Relaxed structures from a DFT study of an adlayer of atomic Al on Al/Ni-terminated NiAl(110)

They can include metastable forms and reference structures, such as a clean host or a free molecule. Learned potentials proposed many of the starting structures, and made any amorphous part.

A slab (Al42Ni32), relaxed in rev-vdW-DF2 with the first 32 atoms held:
74
Lattice="9.9787 0 0 -3.3262 9.408 0 0 0 22.5" pbc="T T F"
Ni 0 0 6
Al 2.495 0 6
Ni 4.989 0 6
Al 7.484 0 6
Al -0.832 2.352 6
Ni 1.663 2.352 6
Al 4.158 2.352 6
Ni 6.652 2.352 6
Ni -1.663 4.704 6
Al 0.832 4.704 6
Ni 3.326 4.704 6
Al 5.821 4.704 6
Al -2.495 7.056 6
Ni 0 7.056 6
Al 2.495 7.056 6
Ni 4.989 7.056 6
Al 0.832 1.176 8.037
Ni 3.326 1.176 8.037
Al 5.821 1.176 8.037
Ni 8.316 1.176 8.037
Ni 0 3.528 8.037
Al 2.495 3.528 8.037
Ni 4.989 3.528 8.037
Al 7.484 3.528 8.037
Al -0.832 5.88 8.037
Ni 1.663 5.88 8.037
Al 4.158 5.88 8.037
Ni 6.653 5.88 8.037
Ni -1.663 8.232 8.037
Al 0.832 8.232 8.037
Ni 3.326 8.232 8.037
Al 5.821 8.232 8.037
Ni 6.643 2.336 10.034
Ni -1.64 4.688 9.997
Al 5.832 4.719 10.041
Al 7.474 7.041 10.041
Ni 0.012 7.07 10.034
Al 2.484 -0.001 10.085
Ni 4.967 0.016 10.055
Al -0.811 2.344 10.065
Ni 1.677 2.342 10.083
Al 4.155 2.363 10.085
Al 0.846 4.687 10.065
Ni 3.337 4.726 10.068
Al 2.501 7.079 10.07
Ni 4.988 7.057 10.072
Al 4.138 9.394 10.07
Ni 6.636 9.391 10.068
Ni 8.315 1.136 12.048
Al 7.532 3.52 11.979
Al -0.808 5.837 11.979
Ni 1.701 5.894 12.048
Al 0.801 1.13 12.137
Ni 3.314 1.185 12.099
Al 5.787 1.232 12.113
Ni 0.074 3.476 12.144
Al 2.528 3.572 12.137
Ni 5.03 3.626 12.062
Ni 6.643 5.887 12.075
Ni -1.742 8.161 12.062
Al 0.767 8.245 12.113
Ni 3.334 8.226 12.139
Al 4.18 5.904 12.18
Al 5.806 8.204 12.18
Al 7.402 0.165 14.102
Al 6.337 4.425 14.145
Al -2.06 6.663 14.145
Al 2.312 7.079 14.102
Al 8.71 2.561 14.16
Al 4.192 2.736 14.19
Al 0.489 5.047 14.16
Al -1.182 9.248 14.19
Al 1.499 2.468 14.466
Al 4.776 0.151 14.554

A slab (Al42Ni32), relaxed in rev-vdW-DF2 with the first 32 atoms held:
74
Lattice="9.9787 0 0 -3.3262 9.408 0 0 0 22.5" pbc="T T F"
Ni 0 0 6
Al 2.495 0 6
Ni 4.989 0 6
Al 7.484 0 6
Al -0.832 2.352 6
Ni 1.663 2.352 6
Al 4.158 2.352 6
Ni 6.652 2.352 6
Ni -1.663 4.704 6
Al 0.832 4.704 6
Ni 3.326 4.704 6
Al 5.821 4.704 6
Al -2.495 7.056 6
Ni 0 7.056 6
Al 2.495 7.056 6
Ni 4.989 7.056 6
Al 0.832 1.176 8.037
Ni 3.326 1.176 8.037
Al 5.821 1.176 8.037
Ni 8.316 1.176 8.037
Ni 0 3.528 8.037
Al 2.495 3.528 8.037
Ni 4.989 3.528 8.037
Al 7.484 3.528 8.037
Al -0.832 5.88 8.037
Ni 1.663 5.88 8.037
Al 4.158 5.88 8.037
Ni 6.653 5.88 8.037
Ni -1.663 8.232 8.037
Al 0.832 8.232 8.037
Ni 3.326 8.232 8.037
Al 5.821 8.232 8.037
Ni 4.999 0.016 10.034
Al 0.842 4.719 10.04
Ni 8.304 4.689 10.033
Al 2.484 7.042 10.041
Ni -0.023 7.073 9.997
Al 2.474 0.009 10.065
Ni 9.964 0.011 10.083
Ni 6.675 2.336 10.055
Al -0.82 2.353 10.085
Ni 1.68 2.369 10.068
Al 4.177 2.366 10.07
Ni 3.327 4.703 10.073
Al 5.814 4.681 10.07
Ni 4.979 7.034 10.068
Al 7.469 7.073 10.065
Al 4.161 9.397 10.085
Ni 3.326 1.215 12.047
Al -0.855 5.923 11.977
Ni 6.616 5.867 12.048
Al 0.783 8.239 11.981
Al 5.855 1.12 12.113
Al 0.861 1.223 12.138
Ni 8.327 1.167 12.097
Ni 4.981 3.533 12.14
Al 7.548 3.515 12.113
Ni 0.079 3.6 12.062
Ni 1.673 5.873 12.074
Ni 3.286 8.134 12.062
Al 5.787 8.189 12.137
Ni -1.737 8.284 12.142
Al 2.51 3.556 12.18
Al 4.136 5.856 12.18
Al 4.24 2.186 14.103
Al 6.003 4.682 14.102
Al 0.396 5.099 14.145
Al 1.981 7.332 14.145
Al -0.48 2.513 14.191
Al -2.15 6.713 14.16
Al 4.124 9.022 14.192
Al -0.396 9.2 14.16
Al -3.163 9.292 14.467
Al 6.866 2.201 14.551

A slab (Al42Ni32), relaxed in rev-vdW-DF2 with the first 32 atoms held:
74
Lattice="9.9787 0 0 -3.3262 9.408 0 0 0 22.5" pbc="T T F"
Ni 0 0 6
Al 2.495 0 6
Ni 4.989 0 6
Al 7.484 0 6
Al -0.832 2.352 6
Ni 1.663 2.352 6
Al 4.158 2.352 6
Ni 6.652 2.352 6
Ni -1.663 4.704 6
Al 0.832 4.704 6
Ni 3.326 4.704 6
Al 5.821 4.704 6
Al -2.495 7.056 6
Ni 0 7.056 6
Al 2.495 7.056 6
Ni 4.989 7.056 6
Al 0.832 1.176 8.037
Ni 3.326 1.176 8.037
Al 5.821 1.176 8.037
Ni 8.316 1.176 8.037
Ni 0 3.528 8.037
Al 2.495 3.528 8.037
Ni 4.989 3.528 8.037
Al 7.484 3.528 8.037
Al -0.832 5.88 8.037
Ni 1.663 5.88 8.037
Al 4.158 5.88 8.037
Ni 6.653 5.88 8.037
Ni -1.663 8.232 8.037
Al 0.832 8.232 8.037
Ni 3.326 8.232 8.037
Al 5.821 8.232 8.037
Ni 6.644 2.346 10.032
Ni 3.318 4.689 10.047
Ni 0.01 7.064 10.039
Ni 4.991 7.074 10.007
Ni 1.68 9.387 10.04
Ni 0.005 0.013 10.056
Al 2.498 0.005 10.06
Al 7.485 0.001 10.093
Al -0.828 2.349 10.107
Ni 1.663 2.339 10.06
Al 4.141 2.335 10.056
Ni -1.657 4.706 10.065
Al 0.828 4.693 10.071
Al 5.842 4.719 10.068
Al -2.49 7.044 10.079
Al 2.506 7.064 10.064
Al 5.804 1.163 12.047
Ni 4.952 3.53 12.014
Ni 1.699 5.869 12.049
Al 4.199 5.897 11.997
Al 5.843 8.194 12.009
Ni 3.229 1.207 12.088
Al 7.474 3.485 12.052
Ni 0.009 3.599 12.13
Al -0.824 5.948 12.084
Al 0.86 8.194 12.098
Ni -1.645 8.282 12.067
Ni 8.3 1.131 12.163
Al 0.776 1.221 12.193
Al 2.469 3.524 12.158
Ni 6.727 5.816 12.231
Ni 3.315 8.233 12.186
Al 4.32 2.257 14.072
Al 0.756 4.992 14.122
Al -0.616 9.203 14.124
Al 5.293 4.843 14.183
Al 2.952 6.566 14.236
Al 7.217 7.418 14.203
Al 4.821 8.933 14.298
Al 7.204 2.039 14.355
Al 8.091 4.698 14.432
Al 2.078 9.176 14.445

A slab (Al42Ni32), relaxed in rev-vdW-DF2 with the first 32 atoms held:
74
Lattice="9.9787 0 0 -3.3262 9.408 0 0 0 22.5" pbc="T T F"
Ni 0 0 6
Al 2.495 0 6
Ni 4.989 0 6
Al 7.484 0 6
Al -0.832 2.352 6
Ni 1.663 2.352 6
Al 4.158 2.352 6
Ni 6.652 2.352 6
Ni -1.663 4.704 6
Al 0.832 4.704 6
Ni 3.326 4.704 6
Al 5.821 4.704 6
Al -2.495 7.056 6
Ni 0 7.056 6
Al 2.495 7.056 6
Ni 4.989 7.056 6
Al 0.832 1.176 8.037
Ni 3.326 1.176 8.037
Al 5.821 1.176 8.037
Ni 8.316 1.176 8.037
Ni 0 3.528 8.037
Al 2.495 3.528 8.037
Ni 4.989 3.528 8.037
Al 7.484 3.528 8.037
Al -0.832 5.88 8.037
Ni 1.663 5.88 8.037
Al 4.158 5.88 8.037
Ni 6.653 5.88 8.037
Ni -1.663 8.232 8.037
Al 0.832 8.232 8.037
Ni 3.326 8.232 8.037
Al 5.821 8.232 8.037
Al 7.48 0.003 10.043
Ni 6.659 2.381 10.04
Ni 8.308 4.674 10.04
Al -2.491 7.053 10.042
Ni 0.027 7.074 10.041
Ni 1.636 9.391 10.041
Ni 1.651 2.336 10.06
Al 9.143 2.335 10.08
Al 4.147 2.359 10.072
Al 0.841 4.697 10.07
Ni 3.338 4.72 10.06
Al 5.823 4.72 10.081
Al 2.509 7.065 10.08
Ni 4.997 7.067 10.06
Al -0.846 9.401 10.081
Ni 6.645 9.397 10.06
Al 5.777 1.206 11.974
Al -0.788 5.85 11.973
Al 0.795 1.128 12.127
Ni 8.266 1.119 12.095
Ni 3.286 1.16 12.114
Ni -0.006 3.487 12.101
Al 2.493 3.529 12.064
Al 7.483 3.528 12.139
Ni 4.991 3.569 12.111
Ni 1.703 5.898 12.109
Al 4.194 5.929 12.126
Ni 6.702 5.936 12.093
Ni -1.698 8.17 12.09
Al 0.832 8.233 12.144
Ni 3.363 8.293 12.092
Al 5.822 8.232 12.183
Al 9.044 2.226 14.133
Al 5.932 4.831 14.135
Al 2.581 7.199 14.137
Al -0.926 9.264 14.138
Al 6.926 0.397 14.209
Al 4.557 2.071 14.165
Al 0.437 4.979 14.158
Al -1.936 6.659 14.209
Al 1.717 2.422 14.531
Al 3.28 4.634 14.527

A slab (Al44Ni32), relaxed in rev-vdW-DF2 with the first 32 atoms held:
76
Lattice="9.9787 0 0 -3.3262 9.408 0 0 0 22.5" pbc="T T F"
Ni 0 0 6
Al 2.495 0 6
Ni 4.989 0 6
Al 7.484 0 6
Al -0.832 2.352 6
Ni 1.663 2.352 6
Al 4.158 2.352 6
Ni 6.652 2.352 6
Ni -1.663 4.704 6
Al 0.832 4.704 6
Ni 3.326 4.704 6
Al 5.821 4.704 6
Al -2.495 7.056 6
Ni 0 7.056 6
Al 2.495 7.056 6
Ni 4.989 7.056 6
Al 0.832 1.176 8.037
Ni 3.326 1.176 8.037
Al 5.821 1.176 8.037
Ni 8.316 1.176 8.037
Ni 0 3.528 8.037
Al 2.495 3.528 8.037
Ni 4.989 3.528 8.037
Al 7.484 3.528 8.037
Al -0.832 5.88 8.037
Ni 1.663 5.88 8.037
Al 4.158 5.88 8.037
Ni 6.653 5.88 8.037
Ni -1.663 8.232 8.037
Al 0.832 8.232 8.037
Ni 3.326 8.232 8.037
Al 5.821 8.232 8.037
Ni 0 0 10.072
Ni 4.99 0 10.069
Al 7.493 0.013 10.058
Al 9.138 2.339 10.058
Ni 1.663 2.352 10.069
Al 4.167 2.365 10.057
Ni 6.653 2.352 10.073
Ni -1.663 4.704 10.069
Al 0.84 4.716 10.055
Ni 3.326 4.704 10.071
Al 5.812 4.691 10.057
Al 2.486 7.044 10.055
Al -2.486 7.069 10.056
Ni 0 7.056 10.071
Ni 4.99 7.056 10.069
Al -0.84 9.396 10.056
Ni 3.326 1.176 12.036
Ni 0.001 3.529 12.036
Ni 6.653 5.88 12.036
Ni 3.326 8.231 12.036
Al 0.834 1.179 12.121
Al 5.819 1.172 12.122
Ni 8.316 1.176 12.117
Al 2.493 3.525 12.12
Ni 4.989 3.528 12.113
Al 7.487 3.531 12.122
Al -0.833 5.878 12.12
Ni 1.663 5.88 12.106
Al 4.16 5.883 12.12
Ni -1.662 8.232 12.11
Al 0.834 8.235 12.12
Al 5.819 8.229 12.121
Al 2.573 0.105 14.129
Al 4.079 2.244 14.13
Al -0.752 2.463 14.133
Al 0.757 4.6 14.127
Al 5.895 4.815 14.131
Al 7.411 6.947 14.129
Al 2.568 7.161 14.127
Al 4.079 9.296 14.133
Al 9.977 0 14.68
Al 6.653 2.352 14.677
Al 3.327 4.702 14.688
Al 0 7.057 14.691

A slab (Al44Ni32), relaxed in rev-vdW-DF2 with the first 32 atoms held:
76
Lattice="9.9787 0 0 -3.3262 9.408 0 0 0 22.5" pbc="T T F"
Ni 0 0 6
Al 2.495 0 6
Ni 4.989 0 6
Al 7.484 0 6
Al -0.832 2.352 6
Ni 1.663 2.352 6
Al 4.158 2.352 6
Ni 6.652 2.352 6
Ni -1.663 4.704 6
Al 0.832 4.704 6
Ni 3.326 4.704 6
Al 5.821 4.704 6
Al -2.495 7.056 6
Ni 0 7.056 6
Al 2.495 7.056 6
Ni 4.989 7.056 6
Al 0.832 1.176 8.037
Ni 3.326 1.176 8.037
Al 5.821 1.176 8.037
Ni 8.316 1.176 8.037
Ni 0 3.528 8.037
Al 2.495 3.528 8.037
Ni 4.989 3.528 8.037
Al 7.484 3.528 8.037
Al -0.832 5.88 8.037
Ni 1.663 5.88 8.037
Al 4.158 5.88 8.037
Ni 6.653 5.88 8.037
Ni -1.663 8.232 8.037
Al 0.832 8.232 8.037
Ni 3.326 8.232 8.037
Al 5.821 8.232 8.037
Ni 3.326 4.704 9.992
Ni 0 0 10.072
Al 2.496 0.009 10.063
Ni 4.989 0 10.072
Ni 6.656 2.341 10.074
Al -0.822 2.353 10.062
Ni 1.673 2.362 10.052
Al 4.18 2.362 10.085
Ni -1.664 4.704 10.063
Al 0.838 4.733 10.081
Al 5.814 4.675 10.081
Al 2.472 7.046 10.085
Ni 4.979 7.046 10.052
Ni -0.004 7.066 10.073
Al 7.474 7.056 10.063
Al 4.156 9.399 10.063
Al 2.524 3.568 12.004
Al 4.128 5.84 12.005
Ni 8.359 1.148 12.055
Al 0.865 1.191 12.13
Ni 3.338 1.188 12.099
Al 5.819 1.151 12.123
Ni 0.022 3.547 12.086
Al 7.505 3.522 12.088
Al -0.853 5.886 12.087
Ni 6.63 5.862 12.084
Ni 3.314 8.22 12.1
Al 5.788 8.218 12.13
Ni -1.707 8.261 12.057
Al 0.833 8.257 12.122
Ni 5.056 3.475 12.28
Ni 1.596 5.933 12.281
Al -0.781 2.331 14.085
Al 7.435 7.072 14.085
Al 7.321 0.012 14.194
Al 3.587 2.584 14.248
Al 1.26 4.276 14.246
Al 5.394 5.128 14.245
Al 3.068 6.823 14.249
Al -0.657 9.393 14.194
Al 6.362 2.563 14.506
Al 0.293 6.84 14.505
Al -1.661 4.702 14.632
Al 0.006 -0.001 14.826

A slab (Al44Ni32), relaxed in rev-vdW-DF2 with the first 32 atoms held:
76
Lattice="9.9787 0 0 -3.3262 9.408 0 0 0 22.5" pbc="T T F"
Ni 0 0 6
Al 2.495 0 6
Ni 4.989 0 6
Al 7.484 0 6
Al -0.832 2.352 6
Ni 1.663 2.352 6
Al 4.158 2.352 6
Ni 6.652 2.352 6
Ni -1.663 4.704 6
Al 0.832 4.704 6
Ni 3.326 4.704 6
Al 5.821 4.704 6
Al -2.495 7.056 6
Ni 0 7.056 6
Al 2.495 7.056 6
Ni 4.989 7.056 6
Al 0.832 1.176 8.037
Ni 3.326 1.176 8.037
Al 5.821 1.176 8.037
Ni 8.316 1.176 8.037
Ni 0 3.528 8.037
Al 2.495 3.528 8.037
Ni 4.989 3.528 8.037
Al 7.484 3.528 8.037
Al -0.832 5.88 8.037
Ni 1.663 5.88 8.037
Al 4.158 5.88 8.037
Ni 6.653 5.88 8.037
Ni -1.663 8.232 8.037
Al 0.832 8.232 8.037
Ni 3.326 8.232 8.037
Al 5.821 8.232 8.037
Ni 0.019 0.027 10.022
Ni 1.644 2.325 10.022
Al 7.499 0.025 10.082
Al 4.143 2.327 10.082
Ni 6.647 2.357 10.052
Al 9.136 2.36 10.129
Al 0.813 4.682 10.082
Ni 3.318 4.692 10.052
Al 5.814 4.71 10.057
Ni 8.31 4.707 10.053
Al -2.476 7.078 10.082
Ni 0.006 7.053 10.053
Al 2.503 7.051 10.056
Ni 4.998 7.068 10.052
Al -0.82 9.4 10.129
Ni 1.668 9.403 10.053
Al 0.832 1.175 12.043
Al 2.461 3.481 12.017
Al 5.855 8.279 12.017
Al 5.821 1.176 12.073
Ni 4.95 3.549 12.065
Al 7.462 3.544 12.073
Al -0.831 5.88 12.073
Ni 1.696 5.85 12.065
Al 4.158 5.88 12.113
Ni 6.62 5.91 12.066
Al 0.854 8.216 12.073
Ni 3.365 8.211 12.065
Ni 3.374 1.149 12.308
Ni 8.268 1.202 12.307
Ni -0.041 3.564 12.307
Ni -1.621 8.195 12.307
Al 5.865 4.673 14.129
Al 2.45 7.088 14.129
Al 3.799 2.841 14.264
Al 1.412 4.529 14.264
Al 6.904 7.232 14.265
Al 4.517 8.919 14.264
Al 1.948 0.386 14.356
Al -0.286 1.965 14.355
Al 4.732 0.219 14.48
Al 6.909 2.133 14.48
Al -1.371 4.534 14.48
Al -0.293 7.225 14.48

A slab (Al44Ni32), relaxed in rev-vdW-DF2 with the first 32 atoms held:
76
Lattice="9.9787 0 0 -3.3262 9.408 0 0 0 22.5" pbc="T T F"
Ni 0 0 6
Al 2.495 0 6
Ni 4.989 0 6
Al 7.484 0 6
Al -0.832 2.352 6
Ni 1.663 2.352 6
Al 4.158 2.352 6
Ni 6.652 2.352 6
Ni -1.663 4.704 6
Al 0.832 4.704 6
Ni 3.326 4.704 6
Al 5.821 4.704 6
Al -2.495 7.056 6
Ni 0 7.056 6
Al 2.495 7.056 6
Ni 4.989 7.056 6
Al 0.832 1.176 8.037
Ni 3.326 1.176 8.037
Al 5.821 1.176 8.037
Ni 8.316 1.176 8.037
Ni 0 3.528 8.037
Al 2.495 3.528 8.037
Ni 4.989 3.528 8.037
Al 7.484 3.528 8.037
Al -0.832 5.88 8.037
Ni 1.663 5.88 8.037
Al 4.158 5.88 8.037
Ni 6.653 5.88 8.037
Ni -1.663 8.232 8.037
Al 0.832 8.232 8.037
Ni 3.326 8.232 8.037
Al 5.821 8.232 8.037
Ni 5.009 0.028 10.022
Ni 6.632 2.323 10.022
Al 2.51 0.027 10.081
Al 9.133 2.326 10.081
Ni 1.658 2.358 10.052
Al 4.145 2.36 10.129
Al 0.823 4.71 10.055
Ni 3.318 4.708 10.052
Al 5.801 4.681 10.081
Ni 8.306 4.691 10.053
Al -2.487 7.05 10.056
Ni 0.009 7.069 10.051
Al 2.515 7.079 10.082
Ni 4.996 7.052 10.052
Ni -3.32 9.402 10.052
Al 4.17 9.399 10.129
Al 5.821 1.175 12.043
Al 7.45 3.479 12.016
Al 0.866 8.28 12.018
Al 0.831 1.177 12.074
Al 2.471 3.543 12.074
Ni -0.04 3.551 12.062
Ni 6.687 5.848 12.063
Al -0.83 5.883 12.112
Ni 1.63 5.91 12.06
Al 4.158 5.879 12.073
Ni -1.623 8.213 12.061
Al 5.845 8.214 12.073
Ni 8.363 1.148 12.303
Ni 3.279 1.2 12.305
Ni 4.947 3.563 12.309
Ni 3.367 8.193 12.306
Al 0.875 4.674 14.125
Al 7.444 7.084 14.125
Al 8.792 2.833 14.26
Al 6.399 4.525 14.265
Al 1.919 7.226 14.262
Al -0.476 8.918 14.264
Al 6.941 0.381 14.357
Al 4.703 1.962 14.361
Al 9.724 0.212 14.484
Al 1.92 2.134 14.481
Al 3.616 4.531 14.482
Al 4.702 7.224 14.479

A slab (Al46Ni32), relaxed in rev-vdW-DF2 with the first 32 atoms held:
78
Lattice="9.9787 0 0 -3.3262 9.408 0 0 0 22.5" pbc="T T F"
Ni 0 0 6
Al 2.495 0 6
Ni 4.989 0 6
Al 7.484 0 6
Al -0.832 2.352 6
Ni 1.663 2.352 6
Al 4.158 2.352 6
Ni 6.652 2.352 6
Ni -1.663 4.704 6
Al 0.832 4.704 6
Ni 3.326 4.704 6
Al 5.821 4.704 6
Al -2.495 7.056 6
Ni 0 7.056 6
Al 2.495 7.056 6
Ni 4.989 7.056 6
Al 0.832 1.176 8.037
Ni 3.326 1.176 8.037
Al 5.821 1.176 8.037
Ni 8.316 1.176 8.037
Ni 0 3.528 8.037
Al 2.495 3.528 8.037
Ni 4.989 3.528 8.037
Al 7.484 3.528 8.037
Al -0.832 5.88 8.037
Ni 1.663 5.88 8.037
Al 4.158 5.88 8.037
Ni 6.653 5.88 8.037
Ni -1.663 8.232 8.037
Al 0.832 8.232 8.037
Ni 3.326 8.232 8.037
Al 5.821 8.232 8.037
Ni 4.989 0 10.043
Ni -1.663 4.704 10.043
Al 7.489 0.005 10.083
Ni 9.977 0.001 10.054
Al 9.145 2.346 10.083
Ni 1.663 2.353 10.055
Al 4.161 2.36 10.076
Ni 6.654 2.351 10.052
Al 0.837 4.709 10.082
Ni 3.325 4.705 10.055
Al 5.815 4.698 10.075
Al 2.492 7.049 10.082
Al -2.492 7.064 10.076
Ni 0.001 7.056 10.053
Ni 4.989 7.056 10.055
Al -0.838 9.403 10.076
Al 0.821 1.161 12.074
Ni 3.298 1.196 12.127
Al 5.801 1.15 12.054
Al 2.504 3.543 12.075
Al 7.502 3.555 12.053
Al -0.852 5.854 12.053
Al 4.146 5.866 12.075
Ni 6.624 5.899 12.127
Al 5.831 8.247 12.074
Al 0.85 8.26 12.053
Ni 8.264 1.213 12.234
Ni 0.024 3.512 12.152
Ni 5.036 3.495 12.213
Ni 1.611 5.917 12.234
Ni -1.614 8.198 12.217
Ni 3.349 8.214 12.152
Al 2.353 0.179 14.196
Al -0.586 2.252 14.215
Al 3.947 2.426 14.195
Al 1.007 4.511 14.215
Al 5.68 4.879 14.195
Al 2.736 6.954 14.216
Al 7.269 7.129 14.195
Al 4.333 9.211 14.214
Al 6.672 2.339 14.442
Al 0.015 7.046 14.44
Al -1.645 4.691 14.667
Al 1.681 9.395 14.667
Al 3.35 4.685 15.429
Al -3.304 9.39 15.428

A slab (Al46Ni32), relaxed in rev-vdW-DF2 with the first 32 atoms held:
78
Lattice="9.9787 0 0 -3.3262 9.408 0 0 0 22.5" pbc="T T F"
Ni 0 0 6
Al 2.495 0 6
Ni 4.989 0 6
Al 7.484 0 6
Al -0.832 2.352 6
Ni 1.663 2.352 6
Al 4.158 2.352 6
Ni 6.652 2.352 6
Ni -1.663 4.704 6
Al 0.832 4.704 6
Ni 3.326 4.704 6
Al 5.821 4.704 6
Al -2.495 7.056 6
Ni 0 7.056 6
Al 2.495 7.056 6
Ni 4.989 7.056 6
Al 0.832 1.176 8.037
Ni 3.326 1.176 8.037
Al 5.821 1.176 8.037
Ni 8.316 1.176 8.037
Ni 0 3.528 8.037
Al 2.495 3.528 8.037
Ni 4.989 3.528 8.037
Al 7.484 3.528 8.037
Al -0.832 5.88 8.037
Ni 1.663 5.88 8.037
Al 4.158 5.88 8.037
Ni 6.653 5.88 8.037
Ni -1.663 8.232 8.037
Al 0.832 8.232 8.037
Ni 3.326 8.232 8.037
Al 5.821 8.232 8.037
Ni 1.697 2.328 10.028
Al 4.191 2.37 10.034
Ni 8.292 4.721 10.045
Al -0.837 9.371 10.034
Al 7.498 0.017 10.059
Ni 9.971 0.012 10.073
Al -0.808 2.379 10.103
Ni 6.684 2.367 10.072
Al 0.815 4.673 10.104
Ni 3.312 4.707 10.073
Al 5.812 4.716 10.07
Ni -0.004 7.022 10.072
Al 2.483 7.037 10.06
Ni 4.977 7.065 10.073
Al 7.47 7.06 10.069
Ni 1.676 9.399 10.067
Ni 3.353 1.157 11.954
Ni 3.346 8.218 12.048
Al 0.844 1.188 12.066
Al 5.846 1.183 12.102
Ni 8.35 1.173 12.135
Al 2.487 3.512 12.066
Ni 4.98 3.537 12.112
Al 7.488 3.545 12.085
Ni 1.677 5.848 12.136
Al -0.846 5.87 12.085
Al 4.168 5.886 12.119
Ni -1.675 8.238 12.112
Al 0.833 8.206 12.103
Al 5.818 8.221 12.12
Ni 6.653 5.88 12.168
Ni 0.017 3.516 12.445
Al 2.602 0.05 14.041
Al 4.147 2.235 14.042
Al 2.481 7.173 14.119
Al 4.043 9.383 14.118
Al 5.896 4.697 14.221
Al -2.465 6.988 14.221
Al 8.744 2.49 14.285
Al 0.568 5.038 14.286
Al 1.439 2.511 14.55
Al -0.013 0.077 14.712
Al 3.249 4.691 14.712
Al 6.395 2.272 15.484
Al -0.012 7.326 15.483
Al 4.989 0 15.577

A slab (Al46Ni32), relaxed in rev-vdW-DF2 with the first 32 atoms held:
78
Lattice="9.9787 0 0 -3.3262 9.408 0 0 0 22.5" pbc="T T F"
Ni 0 0 6
Al 2.495 0 6
Ni 4.989 0 6
Al 7.484 0 6
Al -0.832 2.352 6
Ni 1.663 2.352 6
Al 4.158 2.352 6
Ni 6.652 2.352 6
Ni -1.663 4.704 6
Al 0.832 4.704 6
Ni 3.326 4.704 6
Al 5.821 4.704 6
Al -2.495 7.056 6
Ni 0 7.056 6
Al 2.495 7.056 6
Ni 4.989 7.056 6
Al 0.832 1.176 8.037
Ni 3.326 1.176 8.037
Al 5.821 1.176 8.037
Ni 8.316 1.176 8.037
Ni 0 3.528 8.037
Al 2.495 3.528 8.037
Ni 4.989 3.528 8.037
Al 7.484 3.528 8.037
Al -0.832 5.88 8.037
Ni 1.663 5.88 8.037
Al 4.158 5.88 8.037
Ni 6.653 5.88 8.037
Ni -1.663 8.232 8.037
Al 0.832 8.232 8.037
Ni 3.326 8.232 8.037
Al 5.821 8.232 8.037
Al 7.49 0.02 10.04
Ni 1.681 2.337 10.023
Ni 8.296 4.717 10.026
Al 2.488 7.043 10.037
Ni 0.002 0.021 10.079
Al 2.508 0.002 10.05
Al -0.814 2.383 10.11
Al 4.169 2.353 10.067
Ni 6.664 2.373 10.064
Al 0.813 4.67 10.102
Ni 3.317 4.69 10.064
Al 5.811 4.712 10.082
Ni -0.005 7.03 10.085
Al 7.464 7.047 10.063
Ni 4.98 7.064 10.064
Ni 1.667 9.403 10.067
Ni -1.66 8.237 12.019
Ni 3.326 8.236 12.006
Al 0.792 1.212 12.087
Ni 3.326 1.177 12.113
Al 5.792 1.193 12.098
Ni 8.256 1.164 12.112
Al 2.464 3.511 12.063
Al 7.503 3.546 12.064
Al -0.793 5.841 12.09
Ni 1.725 5.891 12.087
Al 4.184 5.859 12.105
Al 0.837 8.232 12.121
Al 5.815 8.232 12.113
Ni 4.982 3.516 12.174
Ni 6.644 5.887 12.182
Ni -0.011 3.521 12.682
Al -2.369 7.107 14.079
Al 2.59 7.118 14.075
Al -0.88 9.388 14.058
Al 4.009 9.36 14.091
Al 4.058 2.47 14.236
Al 8.58 2.234 14.325
Al 5.911 4.503 14.26
Al 1.346 4.848 14.298
Al 1.324 2.316 14.645
Al -1.344 4.758 14.643
Al 5.099 6.943 14.934
Al 6.536 9.381 14.96
Al 4.89 0.078 15.131
Al 0.123 7.109 15.163

A slab (Al46Ni32), relaxed in rev-vdW-DF2 with the first 32 atoms held:
78
Lattice="9.9787 0 0 -3.3262 9.408 0 0 0 22.5" pbc="T T F"
Ni 0 0 6
Al 2.495 0 6
Ni 4.989 0 6
Al 7.484 0 6
Al -0.832 2.352 6
Ni 1.663 2.352 6
Al 4.158 2.352 6
Ni 6.652 2.352 6
Ni -1.663 4.704 6
Al 0.832 4.704 6
Ni 3.326 4.704 6
Al 5.821 4.704 6
Al -2.495 7.056 6
Ni 0 7.056 6
Al 2.495 7.056 6
Ni 4.989 7.056 6
Al 0.832 1.176 8.037
Ni 3.326 1.176 8.037
Al 5.821 1.176 8.037
Ni 8.316 1.176 8.037
Ni 0 3.528 8.037
Al 2.495 3.528 8.037
Ni 4.989 3.528 8.037
Al 7.484 3.528 8.037
Al -0.832 5.88 8.037
Ni 1.663 5.88 8.037
Al 4.158 5.88 8.037
Ni 6.653 5.88 8.037
Ni -1.663 8.232 8.037
Al 0.832 8.232 8.037
Ni 3.326 8.232 8.037
Al 5.821 8.232 8.037
Al 2.471 0.017 10.041
Ni 4.959 0.019 10.046
Al -0.81 2.337 10.04
Ni 6.68 2.335 10.047
Ni -1.638 4.682 10.046
Ni 3.345 4.734 10.013
Ni 4.969 7.029 10.01
Ni -0.026 7.077 10.046
Ni 1.694 2.399 10.065
Al 4.19 2.393 10.091
Al 5.836 4.694 10.136
Al 0.858 4.75 10.091
Al 7.455 7.01 10.091
Al 2.478 7.068 10.135
Al 4.122 9.367 10.091
Ni 6.618 9.361 10.068
Al 7.502 3.515 12.05
Al 0.81 8.245 12.05
Al 0.831 1.177 12.068
Ni 3.309 1.194 12.059
Al 5.82 1.176 12.064
Ni 8.331 1.161 12.054
Ni 0.021 3.519 12.057
Al 2.534 3.585 12.07
Al -0.834 5.881 12.064
Al 4.157 5.882 12.052
Ni -1.685 8.242 12.055
Al 5.778 8.173 12.072
Ni 5.046 3.515 12.422
Ni 6.682 5.824 12.433
Ni 1.629 5.931 12.416
Ni 3.261 8.243 12.428
Al 2.433 0.042 14.097
Al -0.778 2.312 14.095
Al 3.823 2.387 14.229
Al 0.969 4.405 14.225
Al 7.348 7.356 14.226
Al 4.479 9.383 14.223
Al 5.267 5.088 14.445
Al 3.032 6.67 14.44
Al 6.462 2.533 14.545
Al 8.086 4.819 14.545
Al 1.842 9.231 14.544
Al 0.224 6.942 14.55
Al 0.076 0.121 15.708
Al 1.568 2.224 15.709
